Relaxed structures: CaTaN2

Films of CaTaN2 with (10-10) faces were cut to different thicknesses. Each has the bulk's composition, and bare surfaces. Indices refer to the conventional cell of the ordered crystal (R-3m). The in-plane lattice was held at the bulk's, and all atoms relaxed.

CaTaN2 (R-3m), relaxed in rev-vdW-DF2 (CP2K):
{"group": "R-3m", "cell": {"a": 3.165, "c": 16.622}, "sites": [["Ca", "3a", 0, 0, 0], ["N", "6c", 0, 0, 0.2372], ["Ta", "3b", 0, 0, 0.5]]}

The (10-10) surface of CaTaN2 (R-3m), 4.5 Å film, relaxed in r2SCAN (our DFT code):
20
Lattice="3.1634 0 0 0 16.6358 0 0 0 16.6296" pbc="T T F"
N 1.582 1.122 6.098
Ca 0 10.042 6.184
N 1.582 8.497 6.292
Ta 0 2.164 6.496
Ca 1.582 6.179 6.483
N 1.582 3.778 6.935
Ta 1.582 13.212 7.882
N 0 6.847 8.101
N 0 14.628 8.142
Ca 1.582 0 8.315
Ta 1.582 8.318 8.315
N 0 2.008 8.488
N 0 9.789 8.529
Ta 1.582 3.423 8.747
N 1.582 12.857 9.695
Ca 1.582 10.457 10.146
Ta 0 14.472 10.134
N 1.582 8.138 10.337
Ca 0 6.594 10.445
N 1.582 15.514 10.532

The (10-10) surface of CaTaN2 (R-3m), 4.5 Å film, relaxed in PBEsol (our DFT code):
20
Lattice="3.1433 0 0 0 16.5393 0 0 0 16.6296" pbc="T T F"
N 1.572 1.087 6.107
Ca 0 9.989 6.2
N 1.572 8.454 6.298
Ta 0 2.142 6.495
Ca 1.572 6.141 6.483
N 1.572 3.757 6.909
Ta 1.572 13.122 7.902
N 0 6.799 8.095
N 0 14.528 8.134
Ca 1.572 0 8.315
Ta 1.572 8.27 8.315
N 0 2.011 8.496
N 0 9.741 8.535
Ta 1.572 3.417 8.727
N 1.572 12.783 9.721
Ca 1.572 10.398 10.147
Ta 0 14.397 10.134
N 1.572 8.085 10.332
Ca 0 6.55 10.429
N 1.572 15.452 10.523

The (10-10) surface of CaTaN2 (R-3m), 4.5 Å film, relaxed in r2SCAN+SOC (our DFT code):
20
Lattice="3.1626 0 0 0 16.6343 0 0 0 16.6296" pbc="T T F"
N 1.581 1.124 6.1
Ca 0 10.049 6.191
N 1.581 8.501 6.294
Ta 0 2.167 6.495
Ca 1.581 6.178 6.484
N 1.581 3.776 6.934
Ta 1.581 13.215 7.881
N 0 6.848 8.099
N 0 14.623 8.139
Ca 1.581 0 8.315
Ta 1.581 8.317 8.315
N 0 2.011 8.49
N 0 9.787 8.531
Ta 1.581 3.419 8.748
N 1.581 12.858 9.695
Ca 1.581 10.456 10.146
Ta 0 14.468 10.135
N 1.581 8.133 10.335
Ca 0 6.585 10.439
N 1.581 15.51 10.53

The (10-10) surface of CaTaN2 (R-3m), 4.5 Å film, relaxed in rev-vdW-DF2 (CP2K):
20
Lattice="3.1653 0 0 0 16.6225 0 0 0 16.6296" pbc="T T F"
N 1.583 1.119 6.094
Ca 0 10.087 6.196
N 1.583 8.508 6.293
Ca 1.583 6.166 6.448
Ta 0 2.162 6.482
N 1.583 3.773 6.926
Ta 1.583 13.197 7.887
N 0 6.842 8.087
N 0 14.594 8.136
Ca 1.583 0 8.315
Ta 1.583 8.311 8.315
N 0 2.029 8.493
N 0 9.781 8.543
Ta 1.583 3.426 8.742
N 1.583 12.849 9.704
Ta 0 14.46 10.148
Ca 1.583 10.456 10.182
N 1.583 8.114 10.336
Ca 0 6.535 10.433
N 1.583 15.504 10.536

The (10-10) surface of CaTaN2 (R-3m), 5.4 Å film, relaxed in r2SCAN (our DFT code):
24
Lattice="3.1634 0 0 0 16.6358 0 0 0 17.537" pbc="T T F"
Ta 1.582 14.23 5.618
N 0 15.347 5.961
N 1.582 2.483 6.434
N 1.582 12.991 7.022
Ca 0 11.065 7.142
Ca 1.582 0.279 7.263
Ca 1.582 5.878 7.254
Ta 0 3.003 7.438
N 1.582 9.772 8.056
Ta 0 13.858 8.394
N 0 7.12 8.507
N 0 1.469 8.737
N 1.582 4.076 8.8
N 1.582 15.061 9.03
Ta 1.582 8.323 9.143
N 0 12.409 9.481
Ta 1.582 2.543 10.099
Ca 0 5.267 10.274
Ca 0 16.303 10.283
Ca 1.582 11.116 10.395
N 0 9.191 10.515
N 0 3.062 11.103
N 1.582 6.834 11.576
Ta 0 7.952 11.919

The (10-10) surface of CaTaN2 (R-3m), 5.4 Å film, relaxed in PBEsol (our DFT code):
24
Lattice="3.1433 0 0 0 16.5393 0 0 0 17.537" pbc="T T F"
Ta 1.572 14.144 5.575
N 0 15.256 6
N 1.572 2.488 6.433
N 1.572 12.883 6.951
Ca 1.572 0.28 7.244
Ca 0 10.976 7.202
Ca 1.572 5.884 7.335
Ta 0 2.998 7.458
N 1.572 9.72 8.149
Ta 0 13.794 8.292
N 0 7.048 8.567
N 0 1.448 8.725
N 1.572 4.065 8.812
N 1.572 15.005 8.97
Ta 1.572 8.259 9.245
N 0 12.332 9.388
Ta 1.572 2.515 10.079
Ca 0 16.168 10.202
Ca 0 5.233 10.293
Ca 1.572 11.076 10.335
N 0 9.169 10.586
N 0 3.025 11.104
N 1.572 6.797 11.537
Ta 0 7.909 11.962

The (10-10) surface of CaTaN2 (R-3m), 5.4 Å film, relaxed in r2SCAN+SOC (our DFT code):
24
Lattice="3.1626 0 0 0 16.6343 0 0 0 17.537" pbc="T T F"
Ta 1.581 14.215 5.615
N 0 15.324 6.005
N 1.581 2.475 6.436
N 1.581 12.991 7.031
Ca 0 11.068 7.147
Ca 1.581 5.873 7.247
Ca 1.581 0.27 7.271
Ta 0 2.997 7.438
N 1.581 9.769 8.055
Ta 0 13.862 8.398
N 0 7.117 8.501
N 0 1.47 8.743
N 1.581 4.075 8.794
N 1.581 15.062 9.036
Ta 1.581 8.317 9.139
N 0 12.41 9.482
Ta 1.581 2.547 10.099
Ca 0 5.275 10.266
Ca 0 16.306 10.29
Ca 1.581 11.111 10.39
N 0 9.188 10.506
N 0 3.07 11.101
N 1.581 6.855 11.532
Ta 0 7.964 11.922

The (10-10) surface of CaTaN2 (R-3m), 5.4 Å film, relaxed in rev-vdW-DF2 (CP2K):
24
Lattice="3.1653 0 0 0 16.6225 0 0 0 17.537" pbc="T T F"
Ta 1.583 14.223 5.57
N 0 15.329 5.985
N 1.583 2.507 6.43
N 1.583 12.969 6.957
Ca 1.583 5.897 7.248
Ca 0 11.032 7.163
Ca 1.583 0.281 7.252
Ta 0 3.014 7.443
N 1.583 9.766 8.133
Ta 0 13.867 8.324
N 0 7.11 8.558
N 0 1.472 8.732
N 1.583 4.069 8.805
N 1.583 15.053 8.979
Ta 1.583 8.297 9.213
N 0 12.397 9.404
Ta 1.583 2.527 10.094
Ca 0 5.259 10.285
Ca 0 16.267 10.289
Ca 1.583 11.131 10.374
N 0 9.194 10.58
N 0 3.034 11.107
N 1.583 6.834 11.552
Ta 0 7.941 11.967
